Relaxed structures: R-3m Ti5Al2C3(0001) on I4/mmm Pa(110)

1 cell of Ti5Al2C3(0001) on 1 of Pa(110), with [11-20] along [001]; the film is strained by +4.3% and +3.9% in the plane and −2.1% along its normal. The learned potential PET-MAD placed the film on the substrate, for up to three pairs of terminations. DFT then relaxed up to 6 Å on each side of the interface, with the rest of the substrate held and the rest of the film rigid, and the same atoms of each slab alone.

The interface (2 Al, 3 C, 5 Pa and 5 Ti atoms), relaxed in r2SCAN+rVV10:
15
Lattice="3.1803 0 0 1.5902 2.7655 0 0 0 40.32" pbc="T T F"
Pa 1.591 2.764 6.595
Pa 3.181 2.76 9.358
Pa 0 0 12.12
Pa 3.206 2.631 14.952
Pa 1.612 2.601 17.684
Ti 3.213 2.658 20.374
C 1.623 1.738 21.404
Ti 3.21 0.819 22.691
C 3.209 2.662 23.959
Ti 1.619 1.741 24.999
Al 3.209 0.817 27.253
Ti 1.619 1.739 29.459
C 3.21 2.663 30.578
Ti 3.21 0.818 31.704
Al 1.626 1.742 33.882

The slab of I4/mmm Pa(110) alone (5 Pa atoms), relaxed in r2SCAN+rVV10:
5
Lattice="3.1803 0 0 1.5902 2.7655 0 0 0 24" pbc="T T F"
Pa 1.591 2.764 6.534
Pa 3.181 2.76 9.297
Pa 0 0 12.059
Pa 3.133 2.624 14.814
Pa 4.718 2.749 17.468

The strained slab of R-3m Ti5Al2C3(0001) alone (2 Al, 3 C and 5 Ti atoms), relaxed in r2SCAN+rVV10:
10
Lattice="3.1803 0 0 1.5902 2.7655 0 0 0 26.88" pbc="T T F"
Ti 3.056 2.566 6.679
C 1.469 1.645 7.62
Ti 3.061 0.725 8.955
C 3.061 2.569 10.213
Ti 1.471 1.647 11.248
Al 3.061 0.724 13.501
Ti 1.472 1.646 15.708
C 3.062 2.569 16.826
Ti 3.062 0.725 17.953
Al 1.478 1.649 20.131

The interface (2 Al, 3 C, 5 Pa and 5 Ti atoms), relaxed in r2SCAN+rVV10:
15
Lattice="3.1803 0 0 1.5902 2.7655 0 0 0 40.32" pbc="T T F"
Pa 1.591 2.764 6.517
Pa 3.181 2.76 9.28
Pa 0 0 12.041
Pa 3.17 2.714 14.813
Pa 3.435 0.694 17.663
Al 3.449 2.551 20.236
Ti 3.453 0.716 22.448
C 1.863 1.638 23.565
Ti 3.454 2.561 24.678
Al 3.456 0.721 26.915
Ti 3.456 2.563 29.169
C 1.866 1.641 30.199
Ti 3.455 0.721 31.441
C 3.456 2.564 32.778
Ti 1.866 1.642 33.67

The strained slab of R-3m Ti5Al2C3(0001) alone (2 Al, 3 C and 5 Ti atoms), relaxed in r2SCAN+rVV10:
10
Lattice="3.1803 0 0 1.5902 2.7655 0 0 0 26.88" pbc="T T F"
Al 3.578 2.574 6.746
Ti 3.575 0.732 8.909
C 1.984 1.652 10.043
Ti 3.573 2.574 11.143
Al 3.572 0.733 13.378
Ti 3.572 2.576 15.632
C 1.981 1.654 16.662
Ti 3.571 0.734 17.904
C 3.572 2.577 19.241
Ti 1.981 1.655 20.133

The interface (2 Al, 3 C, 5 Pa and 5 Ti atoms), relaxed in r2SCAN+rVV10:
15
Lattice="3.1803 0 0 1.5902 2.7655 0 0 0 40.96" pbc="T T F"
Pa 1.591 2.764 6.807
Pa 3.181 2.76 9.569
Pa 0 0 12.331
Pa 1.604 0.018 15.076
Pa 1.494 2.277 17.92
Al 1.455 0.422 20.493
Ti 1.45 2.261 22.726
C 3.041 1.337 23.765
Ti 1.448 0.415 25.043
C 1.445 2.258 26.322
Ti 3.035 1.336 27.357
Al 1.445 0.412 29.61
Ti 3.035 1.334 31.816
C 1.444 2.257 32.962
Ti 1.444 0.413 33.986

The strained slab of R-3m Ti5Al2C3(0001) alone (2 Al, 3 C and 5 Ti atoms), relaxed in r2SCAN+rVV10:
10
Lattice="3.1803 0 0 1.5902 2.7655 0 0 0 26.88" pbc="T T F"
Al 2.011 0.15 6.712
Ti 2.015 1.996 8.895
C 3.606 1.074 9.948
Ti 2.014 0.152 11.21
C 2.011 1.995 12.492
Ti 3.602 1.072 13.527
Al 2.011 0.149 15.781
Ti 3.601 1.071 17.986
C 2.011 1.993 19.132
Ti 2.011 0.15 20.156
